Relaxed structures: P63/mmc GaSe(0001) on I4/mmm Bi2O2Se(101)

4 cells of GaSe(0001) on 2 of Bi2O2Se(101), with [11-20] along [010]; the film is strained by +3.4% and −1.5% in the plane and −0.2% along its normal. The learned potential PET-MAD placed the film on the substrate, for up to three pairs of terminations. DFT then relaxed up to 6 Å on each side of the interface, with the rest of the substrate held and the rest of the film rigid, and the same atoms of each slab alone.

The strained slab of P63/mmc GaSe(0001) alone (24 Ga and 24 Se atoms), relaxed in r2SCAN+rVV10:
48
Lattice="3.8845 0 0 0 12.8263 0 0 0 34.56" pbc="T T F"
Se 3.803 0.056 6.916
Se 1.861 3.262 6.916
Se 3.803 6.469 6.916
Se 1.861 9.675 6.916
Ga 3.802 2.222 8.063
Ga 1.86 5.429 8.063
Ga 3.802 8.636 8.063
Ga 1.86 11.842 8.063
Ga 3.805 2.22 10.504
Ga 1.862 5.427 10.504
Ga 3.805 8.633 10.504
Ga 1.862 11.84 10.504
Se 3.804 0.053 11.65
Se 1.862 3.259 11.65
Se 3.804 6.466 11.65
Se 1.862 9.672 11.65
Se 3.809 2.231 14.917
Se 1.866 5.438 14.917
Se 3.809 8.644 14.917
Se 1.866 11.851 14.917
Ga 3.809 0.064 16.063
Ga 1.867 3.27 16.063
Ga 3.809 6.477 16.063
Ga 1.867 9.684 16.063
Ga 3.807 0.062 18.499
Ga 1.865 3.269 18.499
Ga 3.807 6.476 18.499
Ga 1.865 9.682 18.499
Se 3.808 2.23 19.644
Se 1.866 5.437 19.644
Se 3.808 8.643 19.644
Se 1.866 11.85 19.644
Se 3.806 0.049 22.914
Se 1.864 3.255 22.914
Se 3.806 6.462 22.914
Se 1.864 9.668 22.914
Ga 3.806 2.217 24.057
Ga 1.864 5.424 24.057
Ga 3.806 8.63 24.057
Ga 1.864 11.837 24.057
Ga 3.807 2.217 26.498
Ga 1.865 5.423 26.498
Ga 3.807 8.63 26.498
Ga 1.865 11.836 26.498
Se 3.808 0.049 27.644
Se 1.866 3.256 27.644
Se 3.808 6.462 27.644
Se 1.866 9.669 27.644
